Relaxed crystal structures

UO2 (Fm-3m), relaxed in r2SCAN:
{"group": "Fm-3m", "cell": {"a": 5.469}, "sites": [["U", "4a", 0, 0, 0], ["O", "8c", 0.25, 0.25, 0.25]]}

ScUO4 (R-3m), relaxed in r2SCAN:
{"group": "R-3m", "cell": {"a": 3.823, "c": 16.862}, "sites": [["U", "3a", 0, 0, 0], ["Sc", "3b", 0, 0, 0.5], ["O", "6c", 0, 0, 0.1245], ["O", "6c", 0, 0, 0.3731]]}

ScUO4 (C2/c), relaxed in r2SCAN:
{"group": "C2/c", "cell": {"a": 7.301, "b": 10.665, "c": 5.177, "beta": 133.43}, "sites": [["Sc", "4e", 0, 0.0991, 0.25], ["U", "4e", 0, 0.6361, 0.25], ["O", "8f", 0.1713, 0.2238, 0.1566], ["O", "8f", 0.2495, 0.0216, 0.7699]]}

ScUO4 (C2/c), relaxed in r2SCAN:
{"group": "C2/c", "cell": {"a": 11.508, "b": 3.792, "c": 6.635, "beta": 101.5}, "sites": [["Sc", "4e", 0, 0.2446, 0.25], ["U", "4c", 0.25, 0.25, 0], ["O", "8f", 0.0634, 0.2555, 0.938], ["O", "8f", 0.1899, 0.2354, 0.3135]]}

ScUO4 (R-3m), relaxed in PBEsol:
{"group": "R-3m", "cell": {"a": 3.752, "c": 17}, "sites": [["Sc", "3a", 0, 0, 0], ["U", "3b", 0, 0, 0.5], ["O", "6c", 0, 0, 0.1261], ["O", "6c", 0, 0, 0.3759]]}

ScUO4 (I41/amd), relaxed in PBEsol:
{"group": "I4_1/amd", "origin": 2, "cell": {"a": 5.138, "c": 10.361}, "sites": [["Sc", "4a", 0, 0.75, 0.125], ["U", "4b", 0, 0.25, 0.375], ["O", "16f", 0.2488, 0, 0]]}

ScUO4 (I41/amd), relaxed in r2SCAN:
{"group": "I4_1/amd", "origin": 2, "cell": {"a": 5.176, "c": 10.441}, "sites": [["Sc", "4a", 0, 0.75, 0.125], ["U", "4b", 0, 0.25, 0.375], ["O", "16f", 0.2485, 0, 0]]}

ScUO4 (P2/c), relaxed in r2SCAN:
{"group": "P2/c", "cell": {"a": 5.059, "b": 5.653, "c": 5.394, "beta": 91.42}, "sites": [["U", "2e", 0, 0.7998, 0.25], ["Sc", "2f", 0.5, 0.3266, 0.25], ["O", "4g", 0.2674, 0.4168, 0.555], ["O", "4g", 0.2258, 0.0876, 0.0857]]}

ScUO4 (P21/c), relaxed in r2SCAN:
{"group": "P2_1/c", "cell": {"a": 6.649, "b": 4.969, "c": 6.043, "beta": 124.98}, "sites": [["U", "2a", 0, 0, 0], ["Sc", "2b", 0.5, 0, 0], ["O", "4e", 0.1588, 0.3133, 0.3058], ["O", "4e", 0.6584, 0.3079, 0.3128]]}

ScUO4 (P4/mmm), relaxed in r2SCAN:
{"group": "P4/mmm", "cell": {"a": 3.686, "c": 5.146}, "sites": [["U", "1a", 0, 0, 0], ["Sc", "1d", 0.5, 0.5, 0.5], ["O", "4i", 0, 0.5, 0.2511]]}

ScUO4 (I4/mcm), relaxed in r2SCAN:
{"group": "I4/mcm", "cell": {"a": 5.233, "c": 10.325}, "sites": [["Sc", "4a", 0, 0, 0.25], ["U", "4d", 0, 0.5, 0], ["O", "16l", 0.2266, 0.7266, 0.1274]]}

ScUO4 (Ibam), relaxed in r2SCAN:
{"group": "Ibam", "cell": {"a": 5.211, "b": 5.268, "c": 10.342}, "sites": [["Sc", "4a", 0, 0, 0.25], ["U", "4d", 0.5, 0, 0], ["O", "16k", 0.2425, 0.2893, 0.1268]]}
